Relaxed structures: Pm-3m TbMg(100) on F-43m BeS(100)

8 cells of TbMg(100) on 10 of BeS(100), with [01-1] along [02-1]; the film is strained by +1.5% and +1.5% in the plane and −1.7% along its normal. The learned potential PET-MAD placed the film on the substrate, for up to three pairs of terminations. DFT then relaxed up to 6 Å on each side of the interface, with the rest of the substrate held and the rest of the film rigid, and the same atoms of each slab alone.

The interface (80 Be, 32 Mg, 80 S and 32 Tb atoms), relaxed in r2SCAN+rVV10:
224
Lattice="-3.4399 10.3196 0 -10.3196 -3.4399 0 0 0 46.08" pbc="T T F"
Be -6.879 0.002 6.787
Be 0 0.002 6.787
Be -10.319 3.442 6.787
Be -3.439 3.442 6.787
Be -6.879 6.881 6.787
S -6.879 -1.857 6.953
S -10.322 -1.58 6.952
S -10.319 1.583 6.953
S -3.44 1.583 6.953
S -6.882 1.859 6.952
S -6.879 5.022 6.953
S -10.322 5.299 6.952
S -3.443 5.299 6.952
S -3.439 8.462 6.953
S -6.882 8.739 6.952
Be -8.601 -1.721 8.204
Be -8.599 1.717 8.205
Be -5.161 1.719 8.204
Be -1.719 1.717 8.205
Be -12.039 5.157 8.205
Be -8.601 5.159 8.204
Be -5.159 5.157 8.205
Be -1.721 5.159 8.204
Be -8.599 8.596 8.205
Be -5.161 8.598 8.204
S -8.594 -0.001 9.429
S -5.166 -0.002 9.429
S -1.714 -0.001 9.429
S -12.034 3.439 9.429
S -8.605 3.438 9.429
S -5.154 3.439 9.429
S -1.726 3.438 9.429
S -12.045 6.878 9.429
S -8.594 6.879 9.429
S -5.166 6.878 9.429
Be -10.319 0 10.639
Be -6.88 0 10.647
Be -3.439 0 10.639
Be 0 0 10.647
Be -10.32 3.44 10.647
Be -6.879 3.44 10.639
Be -3.44 3.44 10.647
Be -10.319 6.88 10.639
Be -6.88 6.88 10.647
Be -3.439 6.88 10.639
S -10.32 -1.72 11.842
S -6.88 -1.72 11.842
S -10.32 1.72 11.842
S -6.88 1.72 11.842
S -3.44 1.72 11.842
S -10.32 5.16 11.842
S -6.88 5.16 11.842
S -3.44 5.16 11.842
S -6.88 8.6 11.842
S -3.44 8.6 11.842
Be -8.6 -1.72 13.058
Be -5.16 -1.72 13.058
Be -8.6 1.72 13.058
Be -5.16 1.72 13.058
Be -1.72 1.72 13.058
Be -12.04 5.16 13.058
Be -8.6 5.16 13.058
Be -5.16 5.16 13.058
Be -1.72 5.16 13.058
Be -5.16 8.6 13.058
S -8.6 0 14.274
S -5.16 0 14.274
S -1.72 0 14.274
S -12.04 3.44 14.274
S -8.6 3.44 14.274
S -5.16 3.44 14.274
S -1.72 3.44 14.274
S -12.04 6.88 14.274
S -8.6 6.88 14.274
S -5.16 6.88 14.274
Be -10.32 0 15.491
Be -6.88 0 15.491
Be -3.44 0 15.491
Be 0 0 15.491
Be -10.32 3.44 15.491
Be -6.88 3.44 15.491
Be -3.44 3.44 15.491
Be -10.32 6.88 15.491
Be -6.88 6.88 15.491
Be -3.44 6.88 15.491
S -10.32 -1.72 16.707
S -6.88 -1.72 16.707
S -10.32 1.72 16.707
S -6.88 1.72 16.707
S -3.44 1.72 16.707
S -10.32 5.16 16.707
S -6.88 5.16 16.707
S -3.44 5.16 16.707
S -6.88 8.6 16.707
S -3.44 8.6 16.707
Be -8.6 -1.72 17.923
Be -5.16 -1.72 17.923
Be -8.6 1.72 17.923
Be -5.16 1.72 17.923
Be -1.72 1.72 17.923
Be -12.04 5.16 17.923
Be -8.6 5.16 17.923
Be -5.16 5.16 17.923
Be -1.72 5.16 17.923
Be -5.16 8.6 17.923
S -8.6 0 19.139
S -5.16 0 19.139
S -1.72 0 19.139
S -12.04 3.44 19.139
S -8.6 3.44 19.139
S -5.16 3.44 19.139
S -1.72 3.44 19.139
S -12.04 6.88 19.139
S -8.6 6.88 19.139
S -5.16 6.88 19.139
Be -10.322 -0.007 20.336
Be -6.879 0.027 20.33
Be -0.004 0.002 20.335
Be -10.322 3.432 20.324
Be -10.32 6.88 20.323
Be -3.44 0.006 20.399
Be -3.438 3.434 20.365
Be -6.867 3.452 20.355
Be -6.882 6.862 20.366
Be -3.442 6.85 20.352
S -10.33 -1.731 21.547
S -6.919 -1.7 21.506
S -10.292 1.714 21.521
S -10.341 5.158 21.503
S -3.447 8.594 21.533
S -6.83 1.73 21.558
S -3.43 1.74 21.62
S -3.447 5.138 21.585
S -6.853 5.165 21.584
S -6.894 8.568 21.632
Be -8.614 -1.711 22.729
Be -12.007 1.716 22.733
Be -8.557 1.708 22.708
Be -8.626 5.129 22.699
Be -12.051 5.2 22.719
Be -5.301 -1.707 22.77
Be -1.686 1.7 22.814
Be -5.067 8.513 22.821
Be -5.148 1.748 22.86
Be -5.141 5.151 22.876
S -8.67 3.398 23.927
S -11.946 3.49 23.888
S -1.566 3.459 23.947
S -8.802 6.835 23.856
S -1.743 -0.077 24.037
S -8.461 -0.002 23.967
S -12.153 6.925 23.989
S -5.13 0.016 24.07
S -5.316 3.486 24.189
S -4.983 6.841 24.166
Be -6.877 9.106 24.334
Be -10.121 0.421 25.049
Be -7.247 4.18 25.106
Be -10.477 6.491 25.086
Be -3.045 6.329 25.156
Tb -6.835 1.504 25.867
Tb -3.487 9.061 25.931
Tb -10.342 3.47 26.106
Tb -8.487 -1.649 26.278
Tb -8.059 7.131 26.346
Tb -3.355 0.311 26.447
Tb -2.03 3.65 26.544
Tb -5.115 5.167 26.454
Mg -9.513 0.939 27.923
Mg -7.712 4.255 27.917
Mg -10.95 6.107 27.869
Mg -2.613 6.42 27.996
Mg -0.737 1.075 28.137
Mg -5.948 -0.705 28.187
Mg -5.738 8.022 28.244
Mg -4.487 2.611 28.308
Tb -6.994 1.812 29.92
Tb -10.279 3.556 29.938
Tb -3.249 8.868 29.917
Tb -8.53 -1.578 30.006
Tb -3.352 0.134 30.029
Tb -1.712 3.648 29.992
Tb -5.14 5.339 29.995
Tb -8.486 6.978 29.952
Mg -5.968 -0.707 31.835
Mg -9.408 1.013 31.835
Mg -0.808 1.013 31.835
Mg -4.248 2.733 31.835
Mg -7.688 4.453 31.835
Mg -11.128 6.173 31.835
Mg -2.528 6.173 31.835
Mg -5.968 7.893 31.835
Tb -8.548 -1.567 33.697
Tb -3.388 0.153 33.697
Tb -6.828 1.873 33.697
Tb -10.268 3.593 33.697
Tb -1.668 3.593 33.697
Tb -5.108 5.313 33.697
Tb -8.548 7.033 33.697
Tb -3.388 8.753 33.697
Mg -5.967 -0.707 35.539
Mg -9.406 1.013 35.539
Mg -0.807 1.013 35.539
Mg -4.247 2.733 35.539
Mg -7.687 4.453 35.539
Mg -11.126 6.173 35.539
Mg -2.527 6.173 35.539
Mg -5.967 7.893 35.539
Tb -8.548 -1.569 37.423
Tb -3.389 0.151 37.423
Tb -6.828 1.871 37.423
Tb -10.268 3.591 37.423
Tb -1.669 3.591 37.423
Tb -5.109 5.311 37.423
Tb -8.548 7.031 37.423
Tb -3.389 8.751 37.423
Mg -5.966 -0.71 39.332
Mg -9.406 1.01 39.332
Mg -0.806 1.01 39.332
Mg -4.246 2.729 39.332
Mg -7.686 4.449 39.332
Mg -11.126 6.169 39.332
Mg -2.526 6.169 39.332
Mg -5.966 7.889 39.332

The strained slab of Pm-3m TbMg(100) alone (32 Mg and 32 Tb atoms), relaxed in r2SCAN+rVV10:
64
Lattice="-3.4399 10.3196 0 -10.3196 -3.4399 0 0 0 26.88" pbc="T T F"
Tb -8.548 -1.569 6.97
Tb -3.389 0.151 6.97
Tb -6.828 1.871 6.97
Tb -10.268 3.591 6.97
Tb -1.669 3.591 6.97
Tb -5.109 5.311 6.97
Tb -8.548 7.03 6.97
Tb -3.389 8.75 6.97
Mg -5.969 -0.71 8.75
Mg -9.408 1.01 8.75
Mg -0.809 1.01 8.75
Mg -4.249 2.73 8.75
Mg -7.688 4.45 8.75
Mg -11.128 6.17 8.75
Mg -2.529 6.17 8.75
Mg -5.968 7.89 8.75
Tb -8.548 -1.569 10.584
Tb -3.389 0.151 10.584
Tb -6.828 1.87 10.584
Tb -10.268 3.59 10.584
Tb -1.669 3.59 10.584
Tb -5.108 5.31 10.584
Tb -8.548 7.03 10.584
Tb -3.389 8.75 10.584
Mg -5.969 -0.71 12.458
Mg -9.409 1.01 12.458
Mg -0.809 1.01 12.458
Mg -4.249 2.73 12.458
Mg -7.689 4.45 12.458
Mg -11.128 6.17 12.458
Mg -2.529 6.17 12.458
Mg -5.969 7.89 12.458
Tb -8.549 -1.57 14.319
Tb -3.389 0.15 14.319
Tb -6.829 1.87 14.319
Tb -10.269 3.59 14.319
Tb -1.669 3.59 14.319
Tb -5.109 5.31 14.319
Tb -8.549 7.03 14.319
Tb -3.389 8.75 14.319
Mg -5.967 -0.71 16.162
Mg -9.407 1.01 16.162
Mg -0.807 1.01 16.162
Mg -4.247 2.73 16.162
Mg -7.687 4.45 16.162
Mg -11.127 6.17 16.162
Mg -2.527 6.17 16.162
Mg -5.967 7.889 16.162
Tb -8.549 -1.572 18.045
Tb -3.389 0.148 18.045
Tb -6.829 1.868 18.045
Tb -10.269 3.588 18.045
Tb -1.669 3.588 18.045
Tb -5.109 5.308 18.045
Tb -8.549 7.028 18.045
Tb -3.389 8.748 18.045
Mg -5.967 -0.713 19.955
Mg -9.407 1.007 19.955
Mg -0.807 1.007 19.955
Mg -4.247 2.727 19.955
Mg -7.687 4.446 19.955
Mg -11.127 6.166 19.955
Mg -2.527 6.166 19.955
Mg -5.967 7.886 19.955

The interface (80 Be, 32 Mg, 80 S and 32 Tb atoms), relaxed in r2SCAN+rVV10:
224
Lattice="-3.4399 10.3196 0 -10.3196 -3.4399 0 0 0 48" pbc="T T F"
S -6.883 -1.716 7.084
S -10.322 1.724 7.084
S -3.443 1.724 7.084
S -6.883 5.164 7.084
S -3.443 8.604 7.084
Be -8.174 -1.722 8.508
Be -5.594 -1.722 8.509
Be -11.614 1.718 8.508
Be -9.034 1.718 8.509
Be -4.734 1.718 8.508
Be -2.154 1.718 8.509
Be -12.473 5.158 8.509
Be -8.174 5.158 8.508
Be -5.594 5.158 8.509
Be -4.734 8.598 8.508
S -8.6 -0.002 9.6
S -5.164 -0.002 9.601
S -1.72 -0.002 9.6
S -12.04 3.438 9.6
S -8.604 3.438 9.601
S -5.16 3.438 9.6
S -1.725 3.438 9.601
S -12.044 6.878 9.601
S -8.6 6.878 9.6
S -5.164 6.878 9.601
Be -10.322 -3.418 10.827
Be -10.322 -0.024 10.823
Be -6.882 0.022 10.827
Be -3.442 -0.024 10.823
Be -6.882 3.416 10.823
Be -10.322 3.462 10.827
Be -3.442 3.462 10.827
Be -10.322 6.855 10.823
Be -6.882 6.901 10.827
Be -3.442 6.855 10.823
S -10.319 -1.719 12.043
S -6.879 -1.723 12.02
S -10.319 1.717 12.02
S -6.88 1.721 12.043
S -3.44 1.717 12.02
S -10.319 5.161 12.043
S -6.879 5.157 12.02
S -3.44 5.16 12.043
S -6.88 8.6 12.043
S -3.44 8.597 12.02
Be -8.6 -1.72 13.24
Be -5.16 -1.72 13.24
Be -8.6 1.72 13.24
Be -5.16 1.72 13.24
Be -1.72 1.72 13.24
Be -12.04 5.16 13.24
Be -8.6 5.16 13.24
Be -5.16 5.16 13.24
Be -1.72 5.16 13.24
Be -5.16 8.6 13.24
S -8.6 0 14.456
S -5.16 0 14.456
S -1.72 0 14.456
S -12.04 3.44 14.456
S -8.6 3.44 14.456
S -5.16 3.44 14.456
S -1.72 3.44 14.456
S -12.04 6.88 14.456
S -8.6 6.88 14.456
S -5.16 6.88 14.456
Be -10.32 0 15.672
Be -6.88 0 15.672
Be -3.44 0 15.672
Be 0 0 15.672
Be -10.32 3.44 15.672
Be -6.88 3.44 15.672
Be -3.44 3.44 15.672
Be -10.32 6.88 15.672
Be -6.88 6.88 15.672
Be -3.44 6.88 15.672
S -10.32 -1.72 16.888
S -6.88 -1.72 16.888
S -10.32 1.72 16.888
S -6.88 1.72 16.888
S -3.44 1.72 16.888
S -10.32 5.16 16.888
S -6.88 5.16 16.888
S -3.44 5.16 16.888
S -6.88 8.6 16.888
S -3.44 8.6 16.888
Be -8.6 -1.72 18.105
Be -5.16 -1.72 18.105
Be -8.6 1.72 18.105
Be -5.16 1.72 18.105
Be -1.72 1.72 18.105
Be -12.04 5.16 18.105
Be -8.6 5.16 18.105
Be -5.16 5.16 18.105
Be -1.72 5.16 18.105
Be -5.16 8.6 18.105
S -8.6 0 19.321
S -5.16 0 19.321
S -1.72 0 19.321
S -12.04 3.44 19.321
S -8.6 3.44 19.321
S -5.16 3.44 19.321
S -1.72 3.44 19.321
S -12.04 6.88 19.321
S -8.6 6.88 19.321
S -5.16 6.88 19.321
Be -10.32 0 20.537
Be -6.88 0 20.537
Be -3.44 0 20.537
Be 0 0 20.537
Be -10.32 3.44 20.537
Be -6.88 3.44 20.537
Be -3.44 3.44 20.537
Be -10.32 6.88 20.537
Be -6.88 6.88 20.537
Be -3.44 6.88 20.537
S -10.28 -1.693 21.728
S -10.345 1.72 21.737
S -6.883 1.698 21.693
S -3.468 1.732 21.694
S -3.472 5.205 21.742
S -6.835 -1.731 21.782
S -10.358 5.182 21.771
S -6.898 5.202 21.807
S -6.836 8.576 21.773
S -3.405 8.606 21.811
Be -1.731 1.807 22.834
Be -8.577 1.675 22.875
Be -5.197 1.701 22.903
Be -1.775 5.229 22.939
Be -8.562 -1.684 22.978
Be -8.686 5.216 22.996
Be -5.13 5.271 23.041
Be -8.517 8.549 23.022
Be -5.126 8.593 23.038
Be -12.014 5.217 23.071
S -1.733 0.134 24.038
S -8.625 3.361 24.032
S -5.064 -0.01 24.133
S -5.224 3.426 24.073
S -1.856 3.509 24.057
S -8.566 0.04 24.216
S -11.907 3.424 24.334
S -12.062 7.001 24.327
S -8.707 6.86 24.375
S -5.045 6.968 24.403
Be -6.957 4.044 24.943
Be -10.435 -2.8 25.087
Be -10.493 0.285 25.194
Be -6.729 -0.33 25.295
Be -3.346 0.593 25.257
Be -10.106 2.647 25.295
Be -3.571 3.007 25.251
Be -3.254 7.316 25.409
Be -10.458 7.634 25.592
Be -7.614 5.969 25.959
S -10.772 -1.342 26.584
S -2.713 -0.706 27.002
S -6.129 1.109 27.005
S -4.088 4.342 26.958
S -9.4 3.043 27.217
Tb -11.996 2.075 27.409
Tb -5.203 6.983 27.391
Tb -5.28 -1.558 27.496
Tb -8.69 0.344 27.46
Tb -6.78 3.748 27.739
Tb -3.399 1.814 27.811
Tb -10.22 5.485 27.872
Tb -3.379 10.114 27.862
Mg -7.765 -2.233 29.596
Mg -2.661 -0.814 29.633
Mg -11.1 -0.638 29.617
Mg -6.109 0.98 29.624
Mg -4.161 4.534 29.612
Mg -7.644 6.334 29.582
Mg -9.466 2.73 29.728
Mg -12.868 4.28 29.679
Tb -10.317 -3.268 31.411
Tb -3.425 1.882 31.427
Tb -6.837 3.686 31.402
Tb -10.324 5.418 31.427
Tb -5.184 -1.564 31.47
Tb -8.582 0.176 31.495
Tb -12.019 1.839 31.497
Tb -5.118 7.038 31.456
Mg -7.726 -2.401 33.299
Mg -11.165 -0.681 33.299
Mg -2.566 -0.681 33.299
Mg -6.006 1.039 33.299
Mg -9.445 2.759 33.299
Mg -12.885 4.479 33.299
Mg -4.286 4.479 33.299
Mg -7.726 6.199 33.299
Tb -10.306 -3.261 35.16
Tb -5.146 -1.541 35.16
Tb -8.586 0.179 35.16
Tb -12.025 1.899 35.16
Tb -3.426 1.899 35.16
Tb -6.866 3.619 35.16
Tb -10.306 5.339 35.16
Tb -5.146 7.059 35.16
Mg -7.724 -2.402 37.003
Mg -11.164 -0.682 37.003
Mg -2.564 -0.682 37.003
Mg -6.004 1.038 37.003
Mg -9.444 2.758 37.003
Mg -12.884 4.478 37.003
Mg -4.284 4.478 37.003
Mg -7.724 6.198 37.003
Tb -10.306 -3.263 38.886
Tb -5.146 -1.544 38.886
Tb -8.586 0.177 38.886
Tb -12.026 1.896 38.886
Tb -3.426 1.896 38.886
Tb -6.866 3.616 38.886
Tb -10.306 5.336 38.886
Tb -5.146 7.056 38.886
Mg -7.724 -2.405 40.796
Mg -11.164 -0.685 40.796
Mg -2.564 -0.685 40.796
Mg -6.004 1.035 40.796
Mg -9.444 2.755 40.796
Mg -12.884 4.475 40.796
Mg -4.284 4.475 40.796
Mg -7.724 6.195 40.796

The interface (80 Be, 32 Mg, 80 S and 32 Tb atoms), relaxed in r2SCAN+rVV10:
224
Lattice="-3.4399 10.3196 0 -10.3196 -3.4399 0 0 0 46.08" pbc="T T F"
Be -6.879 0.002 6.932
Be 0 0.002 6.932
Be -10.319 3.442 6.932
Be -3.439 3.442 6.932
Be -6.879 6.881 6.932
S -6.879 -1.857 7.098
S -10.322 -1.58 7.096
S -10.319 1.583 7.098
S -3.44 1.583 7.098
S -6.882 1.859 7.096
S -6.879 5.022 7.098
S -10.322 5.299 7.096
S -3.443 5.299 7.096
S -3.439 8.462 7.098
S -6.882 8.739 7.096
Be -8.601 -1.721 8.348
Be -8.599 1.717 8.35
Be -5.161 1.719 8.348
Be -1.719 1.717 8.35
Be -12.039 5.157 8.35
Be -8.601 5.159 8.348
Be -5.159 5.157 8.35
Be -1.721 5.159 8.348
Be -8.599 8.596 8.35
Be -5.161 8.598 8.348
S -8.594 -0.001 9.574
S -5.166 -0.002 9.573
S -1.714 -0.001 9.574
S -12.034 3.439 9.574
S -8.605 3.438 9.573
S -5.154 3.439 9.574
S -1.726 3.438 9.573
S -12.045 6.878 9.573
S -8.594 6.879 9.574
S -5.166 6.878 9.573
Be -10.319 0 10.783
Be -6.88 0 10.791
Be -3.439 0 10.783
Be 0 0 10.791
Be -10.32 3.44 10.791
Be -6.879 3.44 10.783
Be -3.44 3.44 10.791
Be -10.319 6.88 10.783
Be -6.88 6.88 10.791
Be -3.439 6.88 10.783
S -10.32 -1.72 11.987
S -6.88 -1.72 11.987
S -10.32 1.72 11.987
S -6.88 1.72 11.987
S -3.44 1.72 11.987
S -10.32 5.16 11.987
S -6.88 5.16 11.987
S -3.44 5.16 11.987
S -6.88 8.6 11.987
S -3.44 8.6 11.987
Be -8.6 -1.72 13.203
Be -5.16 -1.72 13.203
Be -8.6 1.72 13.203
Be -5.16 1.72 13.203
Be -1.72 1.72 13.203
Be -12.04 5.16 13.203
Be -8.6 5.16 13.203
Be -5.16 5.16 13.203
Be -1.72 5.16 13.203
Be -5.16 8.6 13.203
S -8.6 0 14.419
S -5.16 0 14.419
S -1.72 0 14.419
S -12.04 3.44 14.419
S -8.6 3.44 14.419
S -5.16 3.44 14.419
S -1.72 3.44 14.419
S -12.04 6.88 14.419
S -8.6 6.88 14.419
S -5.16 6.88 14.419
Be -10.32 0 15.635
Be -6.88 0 15.635
Be -3.44 0 15.635
Be 0 0 15.635
Be -10.32 3.44 15.635
Be -6.88 3.44 15.635
Be -3.44 3.44 15.635
Be -10.32 6.88 15.635
Be -6.88 6.88 15.635
Be -3.44 6.88 15.635
S -10.32 -1.72 16.851
S -6.88 -1.72 16.851
S -10.32 1.72 16.851
S -6.88 1.72 16.851
S -3.44 1.72 16.851
S -10.32 5.16 16.851
S -6.88 5.16 16.851
S -3.44 5.16 16.851
S -6.88 8.6 16.851
S -3.44 8.6 16.851
Be -8.6 -1.72 18.067
Be -5.16 -1.72 18.067
Be -8.6 1.72 18.067
Be -5.16 1.72 18.067
Be -1.72 1.72 18.067
Be -12.04 5.16 18.067
Be -8.6 5.16 18.067
Be -5.16 5.16 18.067
Be -1.72 5.16 18.067
Be -5.16 8.6 18.067
S -8.6 0 19.284
S -5.16 0 19.284
S -1.72 0 19.284
S -12.04 3.44 19.284
S -8.6 3.44 19.284
S -5.16 3.44 19.284
S -1.72 3.44 19.284
S -12.04 6.88 19.284
S -8.6 6.88 19.284
S -5.16 6.88 19.284
Be -10.319 0 20.472
Be -6.876 0.02 20.489
Be -3.441 -0.013 20.509
Be -3.443 3.419 20.489
Be -10.318 3.466 20.471
Be -6.878 3.455 20.508
Be -10.307 6.883 20.501
Be -6.88 6.881 20.529
Be -3.453 6.878 20.501
Be -3.442 10.295 20.472
S -10.322 -1.752 21.636
S -10.313 1.753 21.632
S -6.842 -1.695 21.687
S -6.872 1.74 21.716
S -3.442 1.701 21.721
S -3.477 5.136 21.684
S -10.309 5.159 21.723
S -3.456 8.604 21.725
S -6.896 5.161 21.77
S -6.864 8.603 21.773
Be -8.603 -1.732 22.809
Be -12.033 1.73 22.801
Be -5.159 1.727 22.937
Be -1.675 1.668 22.886
Be -8.635 1.77 22.878
Be -12.042 5.162 22.907
Be -5.159 -1.669 22.96
Be -8.627 5.147 23.001
Be -5.159 5.113 22.956
Be -5.138 8.62 23.007
S -8.669 0.002 23.937
S -1.645 3.441 23.933
S -12.041 3.401 24.051
S -12.046 6.919 24.063
S -5.08 6.826 24.201
S -8.675 6.934 24.2
S -1.654 0.037 24.29
S -5.16 0.064 24.253
S -8.659 3.405 24.265
S -5.159 3.39 24.256
Be -10.32 0.014 25.174
Be -3.383 0.513 25.252
Be -6.936 3.009 25.276
Be -3.265 6.358 25.271
Be -10.48 7.372 25.266
Mg -9.727 -2.496 26.038
Mg -7.577 0.27 26.04
Mg -10.748 2.607 25.953
Mg -2.739 3.272 26.039
Mg -5.66 5.075 26.229
Mg -8.045 8.756 26.22
Mg -4.781 8.044 26.397
Mg -8.884 5.836 26.466
Tb -5.145 1.758 27.477
Tb -1.998 0.357 27.858
Tb -8.263 3.19 27.91
Tb -11.986 5.201 27.875
Tb -10.296 0.058 28.129
Tb -6.987 -1.992 28.25
Tb -3.258 5.529 28.241
Tb -6.826 6.964 28.577
Mg -9.584 -2.644 29.945
Mg -4.367 -0.627 29.92
Mg -7.579 0.848 29.936
Mg -2.68 2.692 29.92
Mg -5.876 4.192 29.916
Mg -10.991 2.746 29.967
Mg -9.457 5.825 29.972
Mg -4.206 8.049 29.975
Tb -6.842 -1.664 31.825
Tb -10.282 0.056 31.825
Tb -1.682 0.056 31.825
Tb -5.122 1.776 31.825
Tb -8.562 3.496 31.825
Tb -12.002 5.216 31.825
Tb -3.402 5.216 31.825
Tb -6.842 6.936 31.825
Mg -9.422 -2.524 33.687
Mg -4.262 -0.804 33.687
Mg -7.702 0.916 33.687
Mg -11.142 2.636 33.687
Mg -2.542 2.636 33.687
Mg -5.982 4.356 33.687
Mg -9.422 6.076 33.687
Mg -4.262 7.796 33.687
Tb -6.844 -1.663 35.556
Tb -10.284 0.057 35.556
Tb -1.684 0.057 35.556
Tb -5.124 1.777 35.556
Tb -8.564 3.497 35.556
Tb -12.004 5.217 35.556
Tb -3.404 5.217 35.556
Tb -6.844 6.937 35.556
Mg -9.42 -2.523 37.422
Mg -4.26 -0.803 37.422
Mg -7.7 0.917 37.422
Mg -11.14 2.637 37.422
Mg -2.541 2.637 37.422
Mg -5.98 4.357 37.422
Mg -9.42 6.077 37.422
Mg -4.26 7.797 37.422
Tb -6.841 -1.665 39.219
Tb -10.281 0.054 39.219
Tb -1.682 0.054 39.219
Tb -5.122 1.775 39.219
Tb -8.561 3.494 39.219
Tb -12.001 5.214 39.219
Tb -3.402 5.214 39.219
Tb -6.842 6.934 39.219

The strained slab of Pm-3m TbMg(100) alone (32 Mg and 32 Tb atoms), relaxed in r2SCAN+rVV10:
64
Lattice="-3.4399 10.3196 0 -10.3196 -3.4399 0 0 0 26.88" pbc="T T F"
Mg -9.419 -2.519 6.906
Mg -4.26 -0.799 6.906
Mg -7.699 0.921 6.906
Mg -11.139 2.641 6.906
Mg -2.54 2.641 6.906
Mg -5.979 4.361 6.906
Mg -9.419 6.081 6.906
Mg -4.26 7.801 6.906
Tb -6.84 -1.659 8.851
Tb -10.28 0.061 8.851
Tb -1.68 0.061 8.851
Tb -5.12 1.781 8.851
Tb -8.56 3.501 8.851
Tb -12 5.221 8.851
Tb -3.4 5.221 8.851
Tb -6.84 6.941 8.851
Mg -9.42 -2.519 10.716
Mg -4.26 -0.799 10.716
Mg -7.7 0.921 10.716
Mg -11.14 2.641 10.716
Mg -2.54 2.641 10.716
Mg -5.98 4.361 10.716
Mg -9.42 6.081 10.716
Mg -4.26 7.801 10.716
Tb -6.84 -1.658 12.561
Tb -10.28 0.062 12.561
Tb -1.681 0.062 12.561
Tb -5.121 1.782 12.561
Tb -8.56 3.502 12.561
Tb -12 5.222 12.561
Tb -3.401 5.222 12.561
Tb -6.84 6.941 12.561
Mg -9.42 -2.518 14.423
Mg -4.261 -0.798 14.423
Mg -7.7 0.922 14.423
Mg -11.14 2.642 14.423
Mg -2.541 2.642 14.423
Mg -5.981 4.362 14.423
Mg -9.42 6.082 14.423
Mg -4.261 7.801 14.423
Tb -6.842 -1.657 16.292
Tb -10.282 0.063 16.292
Tb -1.682 0.063 16.292
Tb -5.122 1.783 16.292
Tb -8.562 3.503 16.292
Tb -12.002 5.223 16.292
Tb -3.402 5.223 16.292
Tb -6.842 6.943 16.292
Mg -9.418 -2.517 18.159
Mg -4.259 -0.797 18.159
Mg -7.699 0.923 18.159
Mg -11.139 2.643 18.159
Mg -2.539 2.643 18.159
Mg -5.979 4.363 18.159
Mg -9.418 6.083 18.159
Mg -4.259 7.803 18.159
Tb -6.84 -1.66 19.955
Tb -10.28 0.06 19.955
Tb -1.68 0.06 19.955
Tb -5.12 1.78 19.955
Tb -8.56 3.5 19.955
Tb -12 5.22 19.955
Tb -3.4 5.22 19.955
Tb -6.84 6.94 19.955
